Relaxed structures: amorphous Hf78Zr22 oxynitride with 22% N

A learned potential made each cell by melting and quenching, and DFT then relaxed it at 0 K.

A cell of the glass, with its volume free (Hf28N14O51Zr8), relaxed in r2SCAN+rVV10:
101
Lattice="10.8189 0 0 0 10.8189 0 0 0 10.8189" pbc="T T T"
O 7.684 7.597 0.009
N 4.3 6.72 0.383
Zr 2.21 10.607 0.369
Hf 8.249 1.532 0.494
N 0.728 6.795 0.528
N 2.044 3.661 0.932
O 9.762 8.768 0.889
O 6.181 1.644 1.009
Hf 4.334 4.801 1.124
N 5.786 9.137 1.169
O 2.546 8.659 1.258
O 6.312 4.574 1.372
Hf 7.873 9.1 1.638
Hf 4.964 0.174 1.815
Hf 8.232 5.08 1.834
Hf 1.154 5.306 1.917
O 0.892 10.395 1.958
O 8.136 2.939 2.114
Hf 0.483 8.404 2.054
O 8.679 0.392 2.185
O 3.044 0.819 2.183
O 3.064 6.012 2.327
O 8.3 7.039 2.42
Zr 4.194 7.843 2.425
O 10.123 4.585 2.59
O 0.583 1.98 2.909
Hf 2.536 2.693 2.942
N 4.337 3.769 3.04
Zr 6.219 3.079 3.187
Hf 9.538 2.09 3.323
O 5.484 6.689 3.36
O 0.621 6.799 3.387
O 4.436 9.656 3.374
O 5.834 1.063 3.526
O 7.387 4.852 3.722
N 7.353 9.16 3.75
N 1.816 4.428 3.86
Zr 1.124 0.104 3.973
N 10.67 9.146 4.009
Hf 7.301 7.042 4.196
Zr 3.562 5.356 4.427
O 3.095 7.311 4.446
Hf 10.797 4.918 4.67
O 2.549 1.773 4.806
O 10.058 0.778 4.904
N 9.306 3.311 4.942
Hf 5.67 10.173 4.871
Hf 8.84 9.762 5.03
Hf 1.302 8.034 5.098
O 2.227 9.817 5.123
O 9.038 6.089 5.195
O 6.283 3.157 5.299
Hf 7.794 4.501 5.813
O 6.288 5.978 5.752
N 7.482 0.189 6.068
O 4.712 0.711 6.217
O 0.66 3.624 6.179
N 0.663 6.293 6.159
N 8.128 8.258 6.3
N 5.133 8.784 6.352
O 3.318 4.755 6.478
Hf 10.067 2.165 6.568
Hf 2.913 1.826 6.764
Hf 6.431 1.759 6.764
O 0.999 1.175 6.89
O 0.295 8.844 6.854
Hf 9.758 7.144 7.074
Hf 6.384 7.404 7.153
O 8.139 2.934 7.3
Hf 1.194 4.971 7.633
O 8.289 5.549 7.674
O 2.834 0.049 7.885
O 4.828 2.747 7.854
O 9.712 0.43 7.957
Zr 4.655 9.949 7.962
Hf 0.793 10.351 8.127
Hf 4.187 4.695 8.349
Hf 8.079 10.118 8.404
O 6.215 0.576 8.519
O 2.301 3.229 8.464
O 10.57 3.532 8.481
O 5.55 6.146 8.576
O 10.644 6.196 8.716
O 6.476 8.832 8.678
O 9.315 8.495 8.759
O 2.594 5.883 8.904
Zr 8.715 4.049 9.143
O 3.992 8.575 9.32
O 1.416 9.171 9.717
O 7.338 2.768 9.842
O 1.075 0.911 9.924
Zr 5.299 1.93 9.927
Hf 0.989 2.843 10.112
O 4.481 3.802 10.187
Hf 9.699 7.227 10.317
Hf 2.503 7.441 10.251
Hf 5.749 7.853 10.362
O 8.082 10.587 10.376
N 4.092 0.475 10.632
O 9.847 2.657 10.738
O 8.91 5.329 10.712

A cell of the glass, with its volume free (Hf27N14O49Zr8), relaxed in r2SCAN+rVV10:
98
Lattice="10.5763 0 0 0 10.5763 0 0 0 10.5763" pbc="T T T"
O 3.816 10.467 0.004
Hf 8.056 1.83 0.29
O 4.384 2.322 0.323
N 7.841 4.098 0.387
O 9.481 6.584 0.474
O 0.853 10.233 0.515
N 1.448 7.603 0.771
Hf 5.835 3.789 0.885
N 1.101 4.852 0.881
O 1.932 2.01 1.061
Hf 7.288 9.094 1.115
O 9.785 2.464 1.244
Hf 9.632 4.501 1.263
O 3.783 4.624 1.256
Hf 4.675 6.444 1.407
Hf 10.311 8.611 1.364
Zr 3.64 1.028 1.772
O 6.724 2.226 1.817
O 8.352 0.346 1.861
O 6.086 7.678 2.162
O 5.77 10.095 2.155
Hf 0.39 1.258 2.313
O 6.104 5.186 2.342
Hf 1.709 6.301 2.399
N 8.501 8.222 2.604
O 3.36 9.942 2.923
O 0.098 9.976 3.018
O 8.899 4.96 3.113
N 3.579 6.996 3.052
Hf 6.873 0.777 3.275
O 2.17 1.547 3.41
O 4.799 1.836 3.361
Hf 7.355 6.49 3.407
O 0.339 7.356 3.387
Hf 4.955 8.754 3.597
O 10.474 2.59 3.865
O 1.162 5.034 4.025
Hf 9.499 8.919 4.298
O 3.735 4.465 4.437
Hf 1.949 3.239 4.546
O 7.284 2.274 4.576
Hf 8.813 3.613 4.697
Zr 3.375 0.355 4.766
N 5.938 7.252 4.826
O 8.333 10.49 4.765
Zr 5.25 3.115 4.971
O 7.013 4.786 5.011
N 5.629 10.422 4.958
Hf 3.98 6.413 5.115
O 8.647 7.113 5.088
N 3.559 8.795 5.434
Zr 0.303 6.317 5.465
N 3.502 2.252 5.72
O 0.205 8.365 5.839
O 1.776 0.214 6.055
O 9.544 4.837 6.074
N 2.233 6.531 6.211
Hf 7.675 0.962 6.395
O 9.058 2.398 6.521
O 1.282 3.33 6.452
Zr 7.297 6.36 6.477
O 6.133 2.482 6.773
Zr 1.918 8.791 6.84
Hf 5.107 9.365 6.762
N 4.662 5.4 7.073
Zr 2.432 1.643 7.503
Hf 2.539 4.842 7.48
N 6.169 7.811 7.602
O 9.068 10.163 7.582
O 4.131 0.448 7.724
O 0.597 5.486 7.747
O 6.568 10.492 7.789
Hf 10.082 3.655 7.866
O 7.531 4.771 7.911
O 8.619 7.112 8.095
Hf 5.695 3.904 8.177
O 3.586 8.512 8.187
O 3.727 3.114 8.504
Hf 7.792 8.881 8.633
O 1.663 10.518 8.55
Hf 4.757 6.879 8.792
O 1.074 8.075 8.759
O 1.275 2.996 8.855
Zr 10.281 0.025 9.204
O 9.357 1.818 9.222
O 2.69 5.586 9.315
Hf 5.184 0.886 9.412
O 9.744 4.732 9.53
O 6.432 2.499 9.555
Hf 7.854 5.803 9.726
Hf 0.635 6.273 9.757
N 5.654 5.308 9.886
Hf 2.432 8.99 10.084
O 6.929 7.691 10.195
O 6.763 0.029 10.283
N 9.09 9.308 10.305
Hf 2.523 3.621 10.541
O 4.072 7.72 10.553

A cell of the glass, with its volume free (Hf28N14O49Zr7), relaxed in r2SCAN+rVV10:
98
Lattice="10.6428 0 0 0 10.6428 0 0 0 10.6428" pbc="T T T"
N 5.757 10.48 0.131
Hf 4.753 1.916 0.181
O 1.468 4.899 0.242
Hf 4.256 9.071 0.162
O 0.292 10.081 0.196
O 8.538 6.735 0.254
O 8.892 1.74 0.481
O 4.982 7.17 0.615
O 0.371 7.379 0.618
O 6.713 5.014 0.864
O 1.074 2.308 0.974
O 9.513 4.187 1.015
O 3.432 0.575 1.2
Hf 7.741 3.288 1.235
Hf 9.254 8.457 1.176
N 3.855 3.556 1.257
O 2.65 8.848 1.438
O 2.862 6.024 1.842
Hf 6.933 10.509 1.914
O 6.112 1.98 2.048
Hf 1.889 4.028 1.998
O 7.349 8.5 1.965
Zr 6.393 6.671 2.091
O 9.217 10.415 2.071
Hf 10.274 1.628 2.168
Hf 1.577 7.436 2.414
O 8.57 2.464 3.011
O 5.298 9.954 2.996
Hf 3.248 10.283 3.037
O 8.041 5.933 3.111
N 10.211 8.02 3.094
Hf 4.724 3.203 3.165
N 1.069 0.26 3.266
O 5.397 5.23 3.283
O 0.679 2.964 3.419
O 0.84 5.634 3.427
O 3.002 4.074 3.811
O 2.78 8.272 3.881
N 3.632 1.446 4.147
O 5.993 7.519 4.067
Hf 9.978 9.864 4.067
N 8.003 10.538 4.158
Hf 9.669 6.382 4.296
O 6.291 3.304 4.602
Hf 1.586 1.657 4.733
Hf 6.876 5.362 4.76
Hf 7.781 1.876 4.855
Hf 4.185 7.276 5.012
O 8.706 4.535 5.107
Hf 6.535 9.433 5.102
Zr 1.682 4.791 5.154
O 6.134 0.825 5.48
O 10.437 0.794 5.507
O 8.15 7.076 5.546
N 4.605 8.935 5.934
O 10.236 8.896 5.866
O 0.724 3.187 6.137
N 0.079 5.947 6.154
O 5.569 5.924 6.175
N 2.925 6.031 6.238
Zr 4.409 1.535 6.252
O 3.187 3.294 6.461
N 2.484 0.54 6.586
O 8.461 2.499 6.676
Hf 9.676 4.206 6.926
O 7.527 9.39 6.858
Hf 0.597 10.417 7.036
Zr 9.027 7.895 7.212
O 5.577 3.098 7.291
Hf 4.406 4.787 7.335
O 1.717 8.573 7.584
Hf 3.622 9.532 7.592
Hf 1.508 6.242 7.812
O 5.06 0.329 7.86
Hf 1.797 2.899 8.094
Hf 7.211 2.76 8.3
O 10.019 9.478 8.428
N 0.398 4.445 8.49
O 7.796 0.859 8.628
N 8.234 4.609 8.573
O 2.845 4.769 8.644
O 7.472 7.66 8.605
N 0.542 1.259 8.692
O 10.438 7.053 8.737
Zr 6.685 9.694 8.838
O 4.91 8.598 8.928
O 5.159 5.393 9.157
N 3.214 2.098 9.439
Zr 7.077 5.965 9.596
O 2.506 7.093 9.609
O 2.706 9.814 9.588
Hf 9.46 0.46 9.673
Hf 1.023 8.541 9.661
O 6.509 2.771 10.192
Zr 10.243 5.382 10.256
Hf 1.9 0.92 10.404
O 8.243 9.586 10.373
Hf 3.526 5.558 10.562

A cell of the glass, with its volume free (Hf27N14O49Zr8), relaxed in r2SCAN+rVV10:
98
Lattice="10.7365 0 0 0 10.7365 0 0 0 10.7365" pbc="T T T"
O 3.057 1.253 0.062
O 5.987 10.185 0.09
O 8.608 0.422 0.202
N 0.174 2.124 0.41
Hf 0.952 4.133 0.664
O 5.08 4.378 0.704
O 2.643 5.169 0.752
O 3.769 8.946 0.828
Zr 5.747 8.1 0.976
Hf 6.873 3.593 1.229
O 10.384 8.58 1.247
O 10.403 5.638 1.258
Zr 4.019 0.266 1.406
O 5.959 1.755 1.366
Hf 1.745 8.368 1.439
O 7.816 8.964 1.596
Hf 7.247 0.279 1.747
O 7.895 5.422 1.737
O 1.87 10.326 1.871
Hf 4.07 5.27 2.275
Zr 10.178 1.87 2.4
O 0.433 3.752 2.645
O 2.759 7.066 2.638
N 8.453 2.969 2.671
N 5.394 6.978 2.653
O 5.689 10.048 2.671
O 9.003 0.205 2.926
Hf 9.531 4.988 2.999
Hf 9.585 9.045 3.031
O 5.684 4.002 3.232
N 3.642 0.95 3.343
N 2.971 4.076 3.464
N 0.655 8.929 3.893
Hf 1.829 10.687 3.997
O 0.523 1.551 4.052
O 0.083 6.179 4.097
Hf 6.762 6.967 4.246
Hf 4.268 2.669 4.262
Hf 7.272 3.386 4.3
Hf 3.85 7.58 4.309
O 8.366 8.297 4.408
O 8.08 5.403 4.502
Hf 1.375 4.595 4.619
N 6.244 1.7 4.68
Zr 5.179 10.523 4.668
O 5.733 8.55 4.899
O 10.045 3.82 5.007
N 3.296 9.449 4.953
O 5.163 6.065 5.101
N 2.491 6.333 5.422
Hf 0.784 7.583 5.587
O 1.211 0.334 6.033
O 8.891 1.113 6.027
O 3.932 1.164 6.001
O 4.134 3.677 6.008
Hf 10.649 1.988 6.213
O 7.374 3.657 6.327
O 1.578 3.45 6.392
O 7.531 7.058 6.538
Zr 8.075 9.019 6.495
O 6.489 10.434 6.533
Hf 8.834 5.183 6.632
Hf 7.092 1.696 6.722
Hf 4.047 5.6 6.699
O 10.046 8.831 6.783
Hf 2.846 10.257 6.887
N 10.691 6.192 7.02
N 2.019 8.451 7.403
O 9.789 3.618 7.55
O 4.928 7.204 7.518
Hf 3.755 2.525 7.672
Zr 0.88 4.612 8.018
O 5.459 1.644 8.153
O 4.845 4.313 8.247
O 2.561 0.98 8.267
O 0.077 1.641 8.386
O 2.712 5.967 8.405
O 4.336 9.719 8.411
O 7.839 1.086 8.542
O 8.014 5.571 8.519
Hf 0.324 8.27 8.521
Hf 6.668 7.051 8.601
N 7.549 8.978 8.586
Hf 6.144 10.538 8.846
Zr 3.461 7.961 9.022
O 2.448 3.526 9.206
Hf 9.184 2.072 9.643
O 10.717 9.955 9.61
O 9.757 7.355 9.701
Hf 1.293 0.891 9.847
O 10.676 4.68 9.779
Hf 3.934 4.968 9.863
N 4.933 6.866 10.098
O 1.735 7.944 10.172
N 8.11 3.6 10.406
Zr 8.844 5.615 10.531
Hf 8.856 9.006 10.516
O 7.437 7.275 10.58

A cell of the glass, with its volume free (Hf28N14O51Zr8), relaxed in r2SCAN+rVV10:
101
Lattice="10.8441 0 0 0 10.8441 0 0 0 10.8441" pbc="T T T"
Hf 1.765 0.06 0.079
Hf 0.737 4.72 0.096
Hf 3.594 3.102 0.234
O 9.573 4.811 0.369
O 4.271 5.071 0.5
Zr 7.669 8.745 0.488
Hf 9.286 1.294 0.756
N 1.533 6.484 0.762
O 2.382 1.75 1.012
Hf 4.539 9.366 1.086
Hf 10.836 7.78 1.477
O 0.296 0.393 1.713
O 1.968 4.048 1.722
O 2.853 10.195 1.731
O 5.729 0.108 1.805
Hf 6.114 4.501 1.754
O 10.159 2.82 1.973
O 4.803 2.896 1.974
O 6.225 8.337 2.013
Hf 2.975 5.887 2.181
Hf 9.171 4.54 2.381
O 7.604 5.861 2.414
O 8.546 0.479 2.481
O 3.566 7.855 2.472
N 8.989 8.725 2.47
O 7.507 3.262 2.611
Hf 1.221 2.189 2.758
N 10.373 6.094 2.933
O 0.879 8.876 2.948
O 4.95 5.638 2.967
Hf 4.79 1.212 3.176
Hf 10.313 10.272 3.42
Zr 6.994 9.973 3.466
Hf 8.618 7.174 3.752
Hf 5.176 7.571 3.786
Zr 2.712 9.72 3.765
N 4.771 9.721 3.849
N 2.708 1.097 3.863
Zr 8.581 1.97 3.955
O 2.22 5.982 3.961
O 10.551 1.377 4.051
N 6.558 1.024 4.232
O 1.37 3.461 4.441
O 9.36 3.996 4.441
Hf 0.507 5.38 4.693
N 6.974 8.069 4.75
O 8.668 10.349 4.796
O 4.719 2.56 5.303
O 0.402 10.019 5.386
N 9.726 7.215 5.498
O 4.838 6.5 5.579
O 2.705 8.667 5.597
Hf 2.619 2.281 5.69
O 7.125 5.185 5.659
O 8.24 2.072 5.97
Hf 6.261 1.409 6.21
Hf 5.23 4.481 6.229
Hf 9.475 9.36 6.346
Zr 8.618 4.034 6.512
O 10.595 4.645 6.642
O 1.526 6.233 6.565
O 2.909 0.622 6.703
O 3.265 4.115 6.658
Zr 6.922 7.136 6.737
Zr 3.371 7.266 6.87
Hf 1.719 9.92 7.076
O 1.118 2.587 7.309
O 6.4 3.136 7.289
Hf 10.406 6.649 7.387
O 5.8 0.077 7.538
O 8.163 8.454 7.598
O 9.519 0.029 7.783
O 5.342 7.949 7.807
N 0.154 8.537 7.761
Hf 1.693 4.53 7.911
O 5.671 5.472 7.911
O 8.478 5.824 7.911
N 2.935 8.765 8.241
Hf 10.477 1.698 8.343
O 8.885 3.063 8.384
O 3.185 6.036 8.674
Hf 4.827 9.707 8.78
O 1 0.091 8.878
N 0.49 5.811 9.157
Hf 6.812 3.019 9.41
Zr 10.17 9.385 9.435
O 4.908 2.586 9.735
Hf 5.124 6.164 9.744
O 2.109 3.713 9.772
Hf 2.016 7.481 9.773
Hf 8.453 5.943 9.956
O 6.839 7.183 10.176
O 3.643 10.531 10.248
O 10.72 1.889 10.281
O 6.044 9.58 10.368
N 6.758 4.712 10.536
O 4.018 7.752 10.549
N 9.359 7.691 10.625
N 0.885 8.992 10.75
O 8.842 10.357 10.694
O 7.681 1.982 10.759

A cell of the glass, with its volume free (Hf27N14O49Zr8), relaxed in r2SCAN+rVV10:
98
Lattice="10.7736 0 0 0 10.7736 0 0 0 10.7736" pbc="T T T"
Hf 6.906 3.032 0.18
Hf 8.5 5.829 0.215
O 10.148 1.199 0.421
O 8.848 3.618 0.533
O 2.552 3.585 0.647
O 10.549 5.706 0.647
N 0.648 9.028 0.56
O 5.369 0.08 0.725
Hf 4.037 7.199 0.793
O 0.326 3.443 1.463
Zr 4.313 4.05 1.495
O 2.005 6.659 1.543
N 2.146 0.409 1.652
O 7.532 1.585 1.652
Hf 7.184 10.144 1.818
O 6.345 3.83 2.046
Zr 1.924 2.339 2.247
Hf 9.457 2.369 2.197
O 8.197 6.171 2.198
N 3.746 8.79 2.181
Hf 4.065 0.167 2.294
O 4.832 5.929 2.254
Hf 1.599 8.682 2.319
Hf 0.45 5.323 2.55
N 4.058 2.313 2.684
O 8.992 9.941 2.736
N 6.749 8.312 2.788
O 10.723 7.215 3.069
O 5.955 0.128 3.248
O 0.24 1.575 3.237
O 9.684 4.227 3.427
Zr 6.623 5.748 3.428
Hf 8.831 7.952 3.397
Hf 6.427 2.148 3.499
O 1.83 4.152 3.504
Hf 4.987 8.558 3.923
N 0.895 9.743 3.875
N 8.487 1.778 4.063
Zr 10.058 0.098 4.368
O 6.856 4.006 4.559
O 3.779 10.301 4.564
O 5.408 6.723 4.827
O 7.992 6.775 4.811
O 3.068 7.684 4.763
Hf 8.948 3.441 5.185
O 9.101 9.08 5.22
O 5.557 1.67 5.296
O 4.031 4.181 5.349
Hf 1.99 3.652 5.519
Zr 1.981 9.258 5.471
O 5.974 9.336 5.643
O 0.063 2.759 5.855
Hf 3.725 6.158 5.944
N 1.774 5.437 6.225
O 0.348 0.032 6.251
Zr 7.492 8.226 6.289
Hf 4.851 0.086 6.42
O 0.692 7.906 6.411
Zr 5.54 3.334 6.538
O 9.471 5.077 6.622
O 7.704 2.821 6.716
O 3.147 9.921 7.092
O 6.509 4.967 7.245
O 2.31 2.677 7.282
Hf 0.281 6.025 7.455
Hf 10.314 9.291 7.525
O 4.169 7.188 7.569
Hf 0.559 1.7 7.654
O 4.802 1.776 7.757
N 8.367 9.533 7.842
O 4.218 4.535 7.936
O 6.986 7.235 7.96
Zr 8.245 4.214 8.119
N 5.567 10.02 8.367
N 9.717 2.581 8.667
O 0.008 7.644 8.726
Hf 3.887 8.845 8.766
N 0.06 10.745 8.839
Hf 5.499 5.937 8.851
O 1.38 4.964 9.123
O 9.654 5.247 9.207
Hf 3.01 3.709 9.318
Hf 7.136 8.726 9.389
O 7.116 1.685 9.506
Hf 9.013 0.703 9.58
Hf 5.096 0.806 9.583
O 1.456 2.241 9.599
O 3.189 10.617 9.741
N 6.996 4.835 9.893
O 2.708 7.709 9.992
N 5.347 7.783 10.077
Hf 10.738 3.668 10.189
O 4.108 5.328 10.435
O 8.471 7.647 10.446
O 4.851 2.805 10.485
Hf 0.837 7.241 10.498
Hf 1.274 0.084 10.604
O 7.847 10.181 10.659
